Relaxed crystal structures

LaScSi3 (Cmcm), relaxed in r2SCAN:
{"group": "Cmcm", "cell": {"a": 4.282, "b": 24.154, "c": 3.91}, "sites": [["La", "4c", 0, 0.0737, 0.25], ["Sc", "4c", 0, 0.7966, 0.25], ["Si", "4c", 0, 0.3742, 0.25], ["Si", "4c", 0, 0.4732, 0.25], ["Si", "4c", 0, 0.6844, 0.25]]}

La6In2O (Fm-3m), relaxed in PBEsol:
{"group": "Fm-3m", "cell": {"a": 10.067}, "sites": [["La", "24e", 0.2474, 0, 0], ["In", "8c", 0.25, 0.25, 0.25], ["O", "4a", 0, 0, 0]]}

Sc6In2O (P4/mmm), relaxed in r2SCAN:
{"group": "P4/mmm", "cell": {"a": 4.461, "c": 9.042}, "sites": [["O", "1a", 0, 0, 0], ["Sc", "2f", 0, 0.5, 0], ["Sc", "2e", 0, 0.5, 0.5], ["Sc", "2g", 0, 0, 0.2485], ["In", "2h", 0.5, 0.5, 0.2466]]}
